Relaxed surfaces of Mn2Fe7Si3 (P-1)

Miller indices refer to the conventional cell with roughly a = 6.4 Å, b = 6.4 Å, c = 7.9 Å, alpha = 90.0°, beta = 90.0°, gamma = 120.0°. A slab's termination, or an adsorbate's site, needn't be the most stable one. Unless it was free, the lattice is the bulk crystal's, which may come from another functional.

A (010) slab (28 Fe, 8 Mn and 12 Si atoms, net moment 97.1 μB), relaxed in r2SCAN with the first 16 atoms held:
48
Lattice="6.4239 0 0 0.0287 7.8685 0 0 0 24.5017" pbc="T T F"
Fe 5.68 0.629 10.84
Fe 0.863 4.565 10.864
Si 3.271 1.297 11.345
Fe 4.897 3.257 11.307
Fe 1.672 7.192 11.302
Si 3.277 5.213 11.354
Fe 0.844 1.93 11.763
Fe 5.695 5.89 11.778
Mn 2.452 3.238 12.724
Fe 4.103 7.19 12.73
Mn 4.899 1.928 13.182
Si 0.072 3.906 13.189
Mn 1.669 5.885 13.197
Si 0.086 7.841 13.189
Fe 2.464 0.623 13.649
Mn 4.116 4.574 13.655
Mn 5.275 2.884 7.129
Mn 1.689 2.022 7.356
Mn 4.918 6.039 7.396
Fe 1.244 7.05 7.353
Si 3.139 4.037 7.746
Si 3.437 0.134 7.76
Mn 0.713 4.528 8.052
Fe 5.85 0.54 8.202
Fe 2.425 5.869 9.111
Fe 4.141 1.885 9.157
Fe 4.85 4.597 9.419
Fe 1.675 0.682 9.451
Si 0.064 2.6 9.474
Si 0.053 6.493 9.513
Fe 2.466 3.225 9.959
Fe 4.076 7.147 10.01
Fe 0.873 1.974 14.56
Fe 5.707 5.94 14.562
Si 3.297 2.63 14.945
Si 3.286 6.553 14.953
Fe 4.9 0.579 15.15
Fe 1.671 4.512 15.151
Fe 5.66 3.284 15.478
Fe 0.933 7.218 15.468
Fe 2.634 0.722 16.336
Fe 3.928 4.658 16.363
Si 0.187 1.184 16.813
Si 6.383 5.131 16.802
Fe 1.795 3.024 16.946
Fe 4.773 6.968 16.945
Fe 4.37 2.166 17.16
Fe 2.194 6.125 17.179

A (100) slab (28 Fe, 8 Mn and 12 Si atoms, net moment 96.3 μB), relaxed in r2SCAN:
48
Lattice="6.4273 0 0 0.0313 7.8685 0 0 0 24.4987" pbc="T T F"
Fe 4.386 0.453 7.346
Fe 2.079 4.217 7.335
Mn 4.803 3.358 7.356
Fe 1.781 7.446 7.564
Si 0.19 1.415 7.733
Si 6.356 5.339 7.711
Mn 3.885 5.825 8.072
Fe 2.629 1.843 8.173
Fe 0.905 3.207 9.098
Fe 5.648 7.17 9.083
Fe 1.636 5.933 9.341
Fe 4.894 1.975 9.429
Si 3.278 3.874 9.53
Si 3.302 7.823 9.565
Fe 5.668 4.519 9.949
Fe 0.838 0.577 9.974
Mn 2.473 1.929 10.873
Fe 4.087 5.865 10.858
Fe 4.936 0.655 11.315
Mn 1.641 4.6 11.276
Si 0.067 6.524 11.34
Si 0.092 2.613 11.358
Fe 4.121 3.232 11.797
Fe 2.473 7.183 11.786
Fe 0.869 0.654 12.712
Fe 5.648 4.604 12.702
Si 3.25 5.223 13.141
Si 3.275 1.313 13.159
Mn 1.7 3.236 13.223
Fe 4.832 7.181 13.184
Fe 5.682 1.972 13.641
Mn 0.868 5.907 13.626
Fe 2.503 7.259 14.525
Fe 4.101 3.317 14.55
Si 0.039 0.013 14.934
Si 0.064 3.963 14.969
Fe 4.875 5.861 15.07
Fe 1.705 1.903 15.158
Fe 4.12 0.666 15.415
Fe 2.436 4.629 15.401
Fe 0.712 5.993 16.326
Mn 5.884 2.012 16.427
Si 3.412 2.497 16.788
Si 3.151 6.422 16.766
Fe 1.561 0.39 16.935
Mn 4.966 4.478 17.142
Fe 1.262 3.619 17.163
Fe 5.382 7.384 17.152

A (1-10) slab (28 Fe, 8 Mn and 12 Si atoms, net moment 96.4 μB), relaxed in r2SCAN:
48
Lattice="6.456 0 0 0.0026 7.8686 0 0 0 24.4777" pbc="T T F"
Mn 2.077 3.415 7.144
Fe 4.376 7.6 7.31
Fe 1.704 0.495 7.54
Fe 4.837 4.299 7.591
Si 6.306 2.38 7.7
Si 0.116 6.443 7.702
Mn 2.587 5.98 8.05
Fe 3.884 2.011 8.196
Fe 5.579 0.646 9.117
Fe 0.839 4.619 9.1
Fe 1.581 1.876 9.411
Fe 4.86 5.849 9.361
Si 3.203 3.923 9.502
Si 3.226 7.863 9.558
Fe 5.673 3.284 9.938
Fe 0.81 7.227 9.962
Fe 2.388 5.881 10.836
Mn 4.032 1.95 10.863
Fe 1.583 3.245 11.295
Si 6.435 5.208 11.339
Fe 4.876 7.173 11.293
Si 6.432 1.296 11.353
Mn 4.038 4.581 11.747
Fe 2.379 0.646 11.8
Mn 5.639 3.214 12.731
Fe 0.841 7.149 12.678
Si 3.242 2.587 13.139
Si 3.245 6.499 13.125
Fe 4.8 0.622 13.184
Fe 1.637 4.55 13.182
Fe 0.833 1.914 13.642
Mn 5.644 5.845 13.615
Fe 2.411 0.568 14.515
Fe 4.004 4.511 14.54
Si 6.454 7.801 14.92
Si 0.018 3.872 14.976
Fe 4.816 1.946 15.116
Fe 1.639 5.919 15.067
Fe 2.382 3.176 15.378
Fe 4.097 7.149 15.36
Fe 5.793 5.784 16.282
Mn 0.633 1.815 16.428
Si 3.105 1.352 16.776
Si 3.371 5.415 16.778
Fe 4.84 3.496 16.887
Fe 1.516 7.3 16.937
Fe 5.3 0.195 17.168
Mn 1.143 4.38 17.333

A (001) slab (56 Fe, 16 Mn and 24 Si atoms, net moment 190.8 μB), relaxed in r2SCAN with the first 42 atoms held:
96
Lattice="6.4239 0 0 0.0576 11.1673 0 0 0 30.0332" pbc="T T F"
Si 6.395 0.02 11.744
Si 3.212 5.603 11.744
Fe 0.773 2.371 12.395
Fe 4.798 3.718 12.396
Fe 0.805 5.145 12.395
Fe 4.014 7.954 12.395
Fe 1.615 9.301 12.396
Fe 4.046 10.729 12.395
Si 3.182 1.867 13.064
Si 6.423 7.451 13.064
Mn 1.554 0.032 13.699
Fe 5.609 1.451 13.698
Fe 2.397 4.197 13.698
Mn 4.794 5.616 13.699
Fe 2.425 7.035 13.698
Fe 5.638 9.781 13.698
Si 6.403 3.775 14.376
Si 3.22 9.358 14.376
Mn 4.001 0.494 15.008
Fe 1.556 1.91 15.024
Fe 3.989 3.286 15.025
Mn 0.818 6.077 15.008
Fe 4.797 7.493 15.024
Fe 0.806 8.869 15.025
Si 6.381 0.029 15.678
Si 3.198 5.613 15.678
Fe 5.59 2.357 16.331
Fe 1.599 3.733 16.332
Mn 5.577 5.149 16.347
Fe 2.406 7.941 16.331
Fe 4.84 9.316 16.332
Mn 2.394 10.733 16.347
Si 3.175 1.868 16.98
Si 6.416 7.452 16.98
Mn 4.784 0.027 17.656
Fe 0.757 1.446 17.658
Fe 3.97 4.192 17.658
Mn 1.601 5.61 17.656
Fe 3.998 7.029 17.658
Fe 0.787 9.775 17.658
Si 6.396 3.776 18.291
Si 3.213 9.359 18.291
Mn 4.304 0.859 7.028
Fe 1.707 1.631 7.229
Fe 3.628 3.392 7.321
Si 3.085 5.627 7.966
Si 0.132 11.151 7.953
Mn 5.774 5.255 8.271
Mn 2.575 10.684 8.395
Fe 5.535 2.519 8.518
Fe 4.805 9.056 8.45
Fe 1.568 3.529 8.564
Fe 2.138 7.981 8.553
Si 3.235 1.818 9.205
Si 6.373 7.46 9.36
Fe 4.061 4.218 9.744
Fe 3.933 7.065 9.741
Mn 4.882 11.082 9.738
Fe 0.754 1.458 9.797
Mn 1.567 5.56 9.825
Fe 0.872 9.758 9.812
Si 6.409 3.776 10.476
Si 3.236 9.343 10.477
Fe 2.375 0.477 11.087
Fe 4.823 1.871 11.084
Fe 2.437 3.286 11.093
Fe 5.555 6.064 11.114
Fe 1.64 7.463 11.137
Fe 5.665 8.901 11.163
Fe 2.351 0.439 18.924
Fe 4.807 1.956 18.909
Fe 2.305 3.283 18.914
Fe 5.612 8.842 18.941
Fe 5.615 6.056 18.964
Fe 1.635 7.549 18.951
Si 3.21 5.614 19.543
Si 6.389 0.022 19.557
Fe 4.715 3.779 20.246
Fe 4.087 10.759 20.236
Fe 0.66 2.318 20.267
Fe 0.86 5.107 20.282
Fe 3.984 7.924 20.269
Fe 1.622 9.397 20.321
Si 3.121 1.886 20.673
Si 6.427 7.429 20.819
Fe 5.315 1.32 21.498
Fe 2.532 4.095 21.54
Fe 2.305 6.864 21.453
Fe 5.805 9.758 21.483
Mn 4.695 5.756 21.617
Mn 1.5 0.268 21.725
Si 6.325 3.717 22.04
Si 3.352 9.433 22.105
Fe 1.138 8.608 22.681
Fe 5.11 7.939 22.83
Mn 0.552 5.982 22.977

A (011) slab (42 Fe, 12 Mn and 18 Si atoms, net moment 142.2 μB), relaxed in r2SCAN with the first 27 atoms held:
72
Lattice="6.4239 0 0 3.2695 9.6369 0 0 0 27.9393" pbc="T T F"
Fe 4.825 1.637 11.699
Fe 1.643 4.826 11.658
Mn 4.899 8.037 11.681
Si 0.021 0.015 12.794
Fe 2.435 0.828 12.819
Fe 0.834 2.43 12.823
Si 3.249 3.243 12.847
Fe 5.667 4.04 12.801
Fe 4.075 5.651 12.823
Si 6.482 6.448 12.821
Fe 2.464 7.244 12.819
Fe 7.296 8.855 12.841
Fe 4.868 1.621 13.943
Mn 8.064 4.858 13.961
Fe 4.896 8.069 13.984
Si 3.242 0.046 15.109
Fe 0.816 0.804 15.083
Mn 2.423 2.426 15.108
Si 6.467 3.241 15.1
Mn 4.088 4.055 15.093
Fe 5.695 5.678 15.118
Si 3.268 6.436 15.092
Fe 7.283 7.273 15.116
Fe 8.921 8.846 15.084
Mn 4.87 1.624 16.24
Fe 4.884 8.049 16.217
Fe 8.066 4.861 16.258
Fe 4.861 8.064 7.16
Si 6.467 6.459 8.298
Si 3.273 9.631 8.3
Fe 2.382 0.762 8.382
Si 3.25 3.296 8.352
Fe 2.48 7.253 8.425
Fe 7.244 8.805 8.439
Fe 0.903 2.475 8.494
Fe 5.68 4.083 8.503
Fe 4.093 5.68 8.457
Mn 4.834 1.636 9.204
Fe 1.661 4.885 9.256
Fe 4.866 8.044 9.379
Si 3.228 0.032 10.618
Mn 0.833 0.829 10.582
Fe 2.462 2.448 10.601
Si 6.45 3.205 10.627
Fe 4.054 4.047 10.611
Fe 5.683 5.635 10.596
Si 3.256 6.454 10.635
Fe 7.274 7.221 10.583
Mn 8.866 8.851 10.58
Si 3.252 3.243 17.227
Si 0.055 0.006 17.286
Fe 2.431 0.82 17.328
Fe 0.829 2.435 17.324
Fe 5.681 4.056 17.321
Fe 4.083 5.664 17.318
Fe 2.49 7.268 17.329
Fe 7.309 8.867 17.334
Si 6.469 6.472 17.374
Fe 4.938 1.56 18.629
Fe 8.049 4.859 18.59
Mn 4.884 8.103 18.694
Fe 2.431 2.432 19.334
Fe 4.067 4.029 19.321
Fe 0.83 0.867 19.477
Fe 8.932 8.89 19.487
Si 3.245 0.098 19.607
Si 6.464 3.208 19.614
Si 3.297 6.411 19.565
Mn 7.354 7.265 19.59
Mn 5.695 5.58 19.676
Fe 4.319 2.181 20.76
Mn 2.149 4.393 20.967

A (012) slab (56 Fe, 16 Mn and 24 Si atoms, net moment 191.6 μB), relaxed in r2SCAN with the first 36 atoms held:
96
Lattice="6.4239 0 0 0.0863 13.6449 0 0 0 26.8888" pbc="T T F"
Fe 1.626 1.957 11.193
Fe 1.642 8.776 11.189
Fe 0.816 4.56 11.437
Fe 2.483 11.409 11.425
Si 3.242 3.854 11.715
Si 6.489 10.673 11.735
Fe 5.651 3.057 11.971
Fe 4.075 9.9 11.983
Mn 4.881 12.568 12.244
Mn 4.87 5.72 12.254
Fe 4.014 1.585 12.527
Fe 5.676 8.388 12.515
Si 6.423 0.788 12.783
Si 3.262 7.614 12.763
Fe 2.425 0.083 13.061
Fe 0.844 6.878 13.073
Fe 1.615 2.685 13.305
Fe 1.685 9.511 13.309
Fe 2.436 5.352 13.591
Mn 0.904 12.19 13.58
Si 0.029 4.602 13.859
Si 3.284 11.424 13.859
Fe 4.046 3.852 14.127
Mn 5.664 10.659 14.138
Fe 4.867 6.519 14.413
Fe 4.883 13.338 14.409
Fe 5.638 2.326 14.645
Fe 4.056 9.121 14.657
Si 0.059 8.416 14.935
Si 3.22 1.59 14.955
Fe 0.806 0.816 15.203
Fe 2.468 7.619 15.191
Mn 1.611 3.484 15.464
Mn 1.687 10.281 15.474
Fe 0.831 6.147 15.747
Fe 2.493 12.949 15.735
Mn 1.177 3.583 7.205
Fe 2.148 10.227 7.419
Mn 5.798 1.696 7.628
Si 3.415 2.329 7.567
Si 6.288 9.108 7.555
Fe 3.902 8.548 7.805
Fe 4.991 4.183 7.854
Fe 4.679 10.926 7.87
Fe 5.532 6.887 8.35
Fe 4.149 0.07 8.377
Si 3.197 6.104 8.527
Si 0.155 12.906 8.569
Mn 1.574 7.963 8.843
Mn 1.737 1.119 8.86
Fe 2.602 12.189 8.927
Fe 0.764 5.396 8.968
Fe 2.467 3.905 9.387
Fe 0.864 10.692 9.376
Si 0.082 3.083 9.582
Si 3.216 9.892 9.669
Fe 4.06 2.35 9.917
Fe 5.659 9.202 9.925
Fe 4.844 4.95 10.01
Fe 4.917 11.763 10.013
Fe 5.671 0.838 10.383
Mn 4.04 7.666 10.375
Si 3.227 0.084 10.703
Si 6.449 6.912 10.697
Fe 0.914 12.971 10.941
Mn 2.407 6.125 10.952
Si 3.259 5.324 15.943
Si 6.488 12.153 15.921
Fe 5.713 4.6 16.261
Fe 4.024 11.384 16.278
Fe 4.804 0.415 16.617
Fe 4.882 7.246 16.604
Mn 4.1 3.072 16.765
Fe 5.636 9.875 16.766
Si 0.044 2.28 17.01
Si 3.247 9.091 17.001
Mn 2.45 1.509 17.326
Fe 0.809 8.35 17.29
Fe 0.704 0.003 17.741
Fe 2.523 6.851 17.735
Fe 1.679 4.202 17.776
Fe 1.617 11.009 17.789
Si 0.126 6.123 18.144
Si 3.203 12.921 18.142
Fe 4.232 5.322 18.211
Fe 5.514 12.106 18.185
Fe 3.827 10.581 18.839
Fe 5.91 3.778 18.854
Mn 5.045 1.226 18.968
Mn 4.66 8.032 18.969
Si 3.453 3.242 19.17
Fe 2.03 8.882 19.229
Si 6.242 10.045 19.159
Fe 1.193 2.062 19.292
Fe 2.279 5.497 19.619
Fe 1.044 12.318 19.62

A (10-1) slab (42 Fe, 12 Mn and 18 Si atoms, net moment 141.3 μB), relaxed in r2SCAN with the first 24 atoms held:
72
Lattice="6.4273 0 0 -3.1502 9.6379 0 0 0 26.8556" pbc="T T F"
Mn 4.018 0.828 11.713
Fe -0.758 2.434 11.726
Si 3.246 3.223 11.711
Fe 0.822 4.012 11.696
Mn 2.473 5.617 11.709
Si 0.077 6.449 11.715
Fe -2.324 7.236 11.705
Fe -0.762 8.847 11.717
Si 3.265 9.634 11.707
Fe 1.613 1.613 12.819
Fe -1.536 4.829 12.854
Mn 1.662 8.045 12.876
Si 3.23 0.015 13.989
Fe 5.644 0.817 13.992
Fe 4.064 2.438 13.986
Si 0.05 3.228 14.006
Fe 2.452 4.029 13.979
Fe 0.858 5.639 13.999
Si 3.26 6.44 13.973
Fe -0.754 7.23 13.992
Fe -2.334 8.851 13.986
Mn 1.648 1.623 15.103
Fe -1.581 4.839 15.124
Fe 1.697 8.056 15.159
Mn 4.054 7.224 7.029
Mn -0.764 2.387 7.154
Fe 4.008 0.776 7.342
Si 3.203 3.222 7.254
Si 0.085 6.448 7.26
Si -3.105 9.631 7.262
Fe 0.896 4.03 7.412
Fe 2.39 5.624 7.46
Fe -0.727 8.817 7.523
Fe 1.649 1.601 8.139
Mn -1.563 4.822 8.117
Fe 1.682 8.056 8.083
Fe 5.644 0.818 9.477
Fe 4.055 2.43 9.492
Si 0.004 3.217 9.474
Fe 2.438 4.008 9.504
Fe 0.834 5.618 9.509
Si 3.296 6.432 9.485
Fe -0.757 7.224 9.509
Fe -2.336 8.846 9.497
Si 3.234 0.039 9.558
Fe 1.604 1.624 10.515
Mn 1.674 8.033 10.481
Fe -1.561 4.824 10.554
Si 0.049 0.032 16.188
Fe 4.066 0.821 16.245
Fe -0.778 2.424 16.23
Si 3.222 3.216 16.185
Mn 0.838 4.041 16.237
Fe 2.473 5.659 16.231
Si 0.072 6.452 16.188
Fe 4.059 7.231 16.221
Mn -0.709 8.838 16.251
Fe -1.556 4.837 17.412
Mn 1.596 1.559 17.546
Fe 1.714 8.107 17.494
Fe 4.125 2.496 18.338
Fe 5.626 0.823 18.388
Fe 2.493 4.072 18.384
Fe 0.847 5.628 18.38
Fe -0.797 7.179 18.363
Fe -2.359 8.805 18.377
Si 0.099 3.227 18.516
Si 3.227 6.447 18.515
Si 3.212 0.01 18.555
Fe 2.224 2.092 19.728
Fe 1.171 7.652 19.66
Mn -1.565 4.821 19.82

A (-111) slab (42 Fe, 12 Mn and 18 Si atoms, net moment 143.5 μB), relaxed in r2SCAN with the first 28 atoms held:
72
Lattice="6.456 0 0 -3.2287 9.6123 0 0 0 27.5508" pbc="T T F"
Si 0.015 1.048 11.315
Fe -0.796 3.445 11.298
Mn -2.437 8.266 11.287
Fe 1.61 6.931 11.688
Mn 2.419 0.808 12.079
Si 3.225 3.191 12.07
Mn 4.03 5.575 12.062
Fe 1.611 9.064 12.453
Fe 0.789 2.938 12.843
Si -0.022 5.335 12.826
Mn -0.798 7.729 12.853
Fe 4.85 1.591 13.192
Fe 0.795 0.264 13.609
Fe 2.39 5.057 13.593
Si 3.245 7.458 13.569
Fe 4.829 3.722 13.96
Fe 2.382 2.395 14.338
Si -0.005 9.593 14.344
Fe 0.836 7.179 14.351
Fe -1.611 5.852 14.728
Si -0.027 2.115 15.12
Fe 0.828 4.517 15.096
Fe 2.424 9.31 15.079
Fe -1.632 7.983 15.497
Mn 4.017 1.845 15.835
Fe 2.429 6.636 15.846
Si 3.24 4.239 15.863
Fe 1.608 0.51 16.236
Mn 1.051 2.27 7.448
Fe 4.858 3.36 7.411
Mn 2.789 7.239 7.409
Si -3.199 9.606 7.715
Mn 2.378 4.627 8.113
Fe -1.57 5.653 8.09
Fe 0.591 9.317 8.286
Si 3.224 2.093 8.519
Fe -1.557 7.883 8.779
Fe 5.712 1.865 9.044
Fe 0.873 6.766 9.011
Si 0.088 4.222 9.081
Fe 1.635 0.464 9.466
Fe 4.037 4.013 9.795
Si 3.217 6.394 9.835
Fe 2.289 8.809 9.766
Fe 1.603 2.636 10.211
Fe -0.745 6.113 10.526
Fe 4.129 1.288 10.601
Si -0.031 8.518 10.639
Fe 1.629 4.785 10.939
Mn -0.837 4.041 16.63
Si -0.005 6.409 16.608
Mn 0.768 8.763 16.632
Fe 1.608 2.658 16.998
Si 3.184 8.543 17.315
Mn 5.695 1.325 17.44
Fe 4.075 6.139 17.368
Fe 1.609 4.837 17.669
Si 3.215 1.033 18.026
Fe 3.952 3.374 18.112
Fe -0.95 8.266 18.193
Fe 1.658 6.963 18.475
Si 0.038 3.264 18.832
Fe -0.758 5.586 18.922
Fe 0.901 0.662 18.99
Fe 1.652 9.199 19.209
Si 3.313 5.144 19.477
Fe 2.265 2.698 19.586
Fe 3.806 7.553 19.633
Fe 4.719 1.892 19.876
Si 0.048 7.446 20.233
Fe 2.828 0.199 20.333
Mn 1.114 5.085 20.419
